Relaxed structures: Pb(111) on TiO2(101) (anatase structure)

The metal film is strained to fit the substrate, and the learned potential PET-MAD placed it. DFT then relaxed the substrate's upper half and the film's two nearest planes, with the rest of the film rigid.

The substrate's slab alone (60 O and 30 Ti atoms), relaxed in r2SCAN+rVV10:
90
Lattice="-9.6164 3.5429 0 -8.0713 -7.0857 0 0 0 31.7336" pbc="T T F"
O -8.068 -5.075 5.5
O -12.223 -1.533 5.5
O -6.762 -1.533 5.5
O -10.918 2.01 5.5
O -5.457 2.01 5.5
O -14.875 -2.567 6.119
O -9.415 -2.567 6.119
O -3.954 -2.567 6.119
O -8.109 0.976 6.119
O -2.648 0.976 6.119
Ti -9.578 -4.518 6.312
Ti -13.733 -0.976 6.312
Ti -8.272 -0.976 6.312
Ti -2.812 -0.976 6.312
Ti -6.967 2.567 6.312
O -11.418 -3.84 6.902
O -5.957 -3.84 6.902
O -10.113 -0.298 6.902
O -4.652 -0.298 6.902
O -8.807 3.245 6.902
Ti -6.956 -5.484 6.95
Ti -11.112 -1.941 6.95
Ti -5.651 -1.941 6.95
Ti -9.806 1.602 6.95
Ti -4.346 1.602 6.95
O -8.734 -4.829 7.853
O -12.89 -1.286 7.853
O -7.429 -1.286 7.853
O -1.968 -1.286 7.853
O -6.124 2.257 7.853
O -6.627 -5.606 8.957
O -10.782 -2.063 8.957
O -5.321 -2.063 8.957
O -9.477 1.48 8.957
O -4.016 1.48 8.957
Ti -8.311 -4.985 9.723
Ti -12.467 -1.443 9.723
Ti -7.006 -1.443 9.723
Ti -11.161 2.1 9.723
Ti -5.701 2.1 9.723
O -13.468 -3.086 9.87
O -8.007 -3.086 9.87
O -12.162 0.457 9.87
O -6.702 0.457 9.87
O -1.241 0.457 9.87
O -10.067 -4.338 10.398
O -14.223 -0.796 10.398
O -8.762 -0.796 10.398
O -3.301 -0.796 10.398
O -7.457 2.747 10.398
Ti -15.26 -2.426 10.512
Ti -9.799 -2.426 10.512
Ti -4.338 -2.426 10.512
Ti -8.494 1.117 10.512
Ti -3.033 1.117 10.512
O -7.286 -5.363 11.332
O -11.441 -1.82 11.332
O -5.981 -1.82 11.332
O -10.136 1.723 11.332
O -4.675 1.723 11.332
O -14.796 -2.596 12.423
O -9.335 -2.596 12.423
O -3.875 -2.596 12.423
O -8.03 0.947 12.423
O -2.569 0.947 12.423
Ti -6.919 -5.498 13.365
O -12.084 -3.595 13.384
O -6.623 -3.595 13.384
Ti -11.075 -1.955 13.365
Ti -5.614 -1.955 13.365
O -10.779 -0.052 13.384
O -5.318 -0.052 13.384
Ti -9.77 1.588 13.365
Ti -4.309 1.588 13.365
O -9.474 3.491 13.384
Ti -13.925 -2.917 13.938
Ti -8.464 -2.917 13.938
Ti -12.62 0.626 13.938
Ti -7.159 0.626 13.938
Ti -1.698 0.626 13.938
O -8.635 -4.866 14.149
O -12.79 -1.323 14.149
O -7.329 -1.323 14.149
O -1.869 -1.323 14.149
O -6.024 2.22 14.149
O -15.429 -2.363 14.79
O -9.968 -2.363 14.79
O -4.508 -2.363 14.79
O -8.663 1.18 14.79
O -3.202 1.18 14.79

The strained film alone (36 Pb atoms), relaxed in r2SCAN+rVV10:
36
Lattice="-9.6164 3.5429 0 -8.0713 -7.0857 0 0 0 31.7336" pbc="T T F"
Pb -7.703 -5.757 17.181
Pb -10.908 -4.576 17.181
Pb -14.114 -3.395 17.181
Pb -5.013 -3.395 17.181
Pb -8.218 -2.214 17.181
Pb -11.423 -1.033 17.181
Pb -2.322 -1.033 17.181
Pb -5.528 0.148 17.181
Pb -8.733 1.329 17.181
Pb -9.681 -6.186 19.877
Pb -12.886 -5.005 19.877
Pb -16.092 -3.824 19.877
Pb -6.991 -3.824 19.877
Pb -10.196 -2.643 19.877
Pb -13.402 -1.463 19.877
Pb -4.3 -1.463 19.877
Pb -7.506 -0.282 19.877
Pb -10.711 0.899 19.877
Pb -8.984 -4.295 22.841
Pb -12.19 -3.114 22.841
Pb -15.395 -1.933 22.841
Pb -6.294 -1.933 22.841
Pb -9.499 -0.752 22.841
Pb -12.705 0.429 22.841
Pb -3.603 0.429 22.841
Pb -6.809 1.61 22.841
Pb -10.014 2.791 22.841
Pb -7.744 -5.87 25.701
Pb -10.95 -4.689 25.701
Pb -14.155 -3.508 25.701
Pb -5.054 -3.508 25.701
Pb -8.259 -2.327 25.701
Pb -11.465 -1.146 25.701
Pb -2.363 -1.146 25.701
Pb -5.569 0.035 25.701
Pb -8.774 1.216 25.701
